Relaxed structures from a DFT study of W substituting for Al at the Σ5 (210)[001] symmetric tilt grain boundary in L12 Al3Sc

They can include metastable forms and reference structures, such as a clean host or a free molecule. Learned potentials proposed many of the starting structures, and made any amorphous part.

A bicrystal and its third vector (Al125Sc42W), relaxed in r2SCAN:
168
Lattice="12.2598 0 0 0 9.1379 0.0126 0 0.0363 26.348" pbc="T T T"
Al 2.045 1.539 0.21
Al 6.13 1.538 0.213
Al 10.215 1.539 0.21
Sc 0 8.484 0.867
Sc 4.089 8.479 0.87
Sc 8.171 8.479 0.87
Al 2.046 4.01 1.26
Al 6.13 4.009 1.263
Al 10.214 4.01 1.26
Al 0 2.273 1.916
Al 4.088 2.273 1.925
Al 8.172 2.273 1.925
Al 2.045 6.931 2.251
Al 6.13 6.929 2.255
Al 10.218 6.93 2.251
Al 2.045 0.465 2.855
Al 6.13 0.465 2.865
Al 10.216 0.466 2.856
Sc 0 5.032 2.957
Sc 4.09 5.033 2.965
Sc 8.17 5.033 2.964
Al -0.001 7.8 3.817
Al 4.086 7.801 3.828
Al 8.172 7.8 3.828
Al 2.043 3.207 3.874
Al 6.129 3.208 3.884
Al 10.214 3.207 3.874
Sc -0.001 1.393 4.728
Sc 4.085 1.393 4.747
Sc 8.171 1.393 4.747
Al 2.043 5.935 4.804
Al 6.129 5.936 4.812
Al 10.216 5.934 4.804
Al 2.04 8.69 5.628
Al 10.217 8.69 5.629
Al -0.001 4.125 5.677
Al 4.088 4.124 5.699
Al 8.168 4.123 5.699
Al 6.129 8.694 5.655
Al 2.049 2.287 6.596
Al 6.129 2.297 6.599
Al 10.207 2.288 6.596
Sc -0.001 6.87 6.591
Sc 4.081 6.87 6.6
Sc 8.177 6.869 6.6
Al -0.001 0.466 7.465
Al 4.083 0.471 7.51
Al 8.174 0.47 7.509
Al 6.13 5.039 7.549
Al 2.052 5.042 7.556
Al 10.207 5.042 7.555
Sc 4.096 3.198 8.443
Sc 8.163 3.199 8.443
Sc 12.258 3.209 8.38
Al 2.047 7.824 8.381
Al 6.128 7.795 8.4
Al 10.21 7.824 8.379
Al 6.129 1.384 9.323
Al -0.001 5.923 9.336
Al 1.986 1.425 9.356
Al 10.27 1.425 9.357
Al 4.092 5.923 9.364
Al 8.164 5.924 9.362
Sc 12.258 8.661 10.212
Al 6.128 4.121 10.322
Sc 4.073 8.696 10.264
Sc 8.182 8.696 10.264
Al 1.97 4.053 10.356
Al 10.289 4.052 10.355
Al 2.047 6.756 10.906
Al 6.127 6.789 10.926
Al 10.207 6.756 10.906
W 12.258 2.315 11.162
Al 4.071 2.341 11.275
Al 8.186 2.339 11.274
Al 6.128 0.636 11.916
Al 1.976 0.691 11.9
Al 10.279 0.691 11.9
Sc 4.09 5.242 12.307
Sc 8.169 5.243 12.306
Sc 12.258 5.276 12.313
Al 1.86 3.084 12.921
Al 10.396 3.083 12.92
Al 6.128 3.09 12.959
Al 2.069 7.685 13.341
Al 10.19 7.684 13.34
Al 6.129 7.67 13.357
Sc 4.085 0.757 14.023
Sc 8.172 0.757 14.024
Sc 12.257 0.795 14.012
Al 2.052 5.198 14.408
Al 6.13 5.203 14.421
Al 10.208 5.196 14.409
Al -0.001 6.946 15.055
Al 4.079 6.943 15.072
Al 8.178 6.943 15.072
Al 2.053 2.304 15.408
Al 6.13 2.294 15.424
Al 10.206 2.305 15.408
Al 2.044 8.765 16.011
Al 6.13 8.758 16.007
Al 10.217 8.766 16.012
Sc -0.001 4.195 16.127
Sc 4.095 4.199 16.14
Sc 8.165 4.198 16.141
Al -0.001 1.432 16.982
Al 4.08 1.427 16.984
Al 8.179 1.427 16.985
Al 2.043 6.02 17.027
Al 6.131 6.02 17.042
Al 10.218 6.02 17.029
Sc 0 7.833 17.888
Sc 4.086 7.832 17.894
Sc 8.173 7.832 17.893
Al 2.043 3.29 17.965
Al 6.13 3.298 17.975
Al 10.217 3.29 17.965
Al 2.041 0.533 18.799
Al 6.13 0.531 18.799
Al 10.218 0.533 18.799
Al -0.001 5.107 18.854
Al 4.085 5.107 18.862
Al 8.172 5.107 18.862
Sc 0 2.365 19.757
Sc 4.086 2.361 19.754
Sc 8.173 2.362 19.754
Al 2.042 6.933 19.751
Al 6.129 6.932 19.754
Al 10.215 6.934 19.752
Al -0.001 8.759 20.647
Al 4.085 8.758 20.648
Al 8.175 8.757 20.647
Al 2.043 4.19 20.71
Al 6.129 4.192 20.709
Al 10.215 4.19 20.71
Al 2.043 1.431 21.541
Al 6.13 1.429 21.54
Al 10.216 1.431 21.541
Sc -0.001 6.03 21.609
Sc 4.085 6.03 21.61
Sc 8.173 6.03 21.61
Al -0.001 3.298 22.525
Al 4.086 3.298 22.523
Al 8.172 3.298 22.522
Al 2.041 7.845 22.468
Al 6.128 7.842 22.468
Al 10.214 7.845 22.468
Sc 0 0.529 23.382
Sc 4.087 0.529 23.382
Sc 8.172 0.529 23.381
Al 2.042 5.101 23.49
Al 6.127 5.103 23.49
Al 10.213 5.102 23.489
Al 2.044 2.428 24.096
Al 6.129 2.427 24.097
Al 10.214 2.428 24.096
Al 0 6.912 24.428
Al 4.089 6.912 24.425
Al 8.171 6.912 24.425
Al 2.045 8.653 25.087
Al 6.13 8.651 25.088
Al 10.215 8.653 25.087
Sc 0 3.982 25.48
Sc 4.089 3.981 25.478
Sc 8.171 3.981 25.478
Al 2.047 6.178 26.138
Al 6.13 6.177 26.141
Al 10.213 6.178 26.138
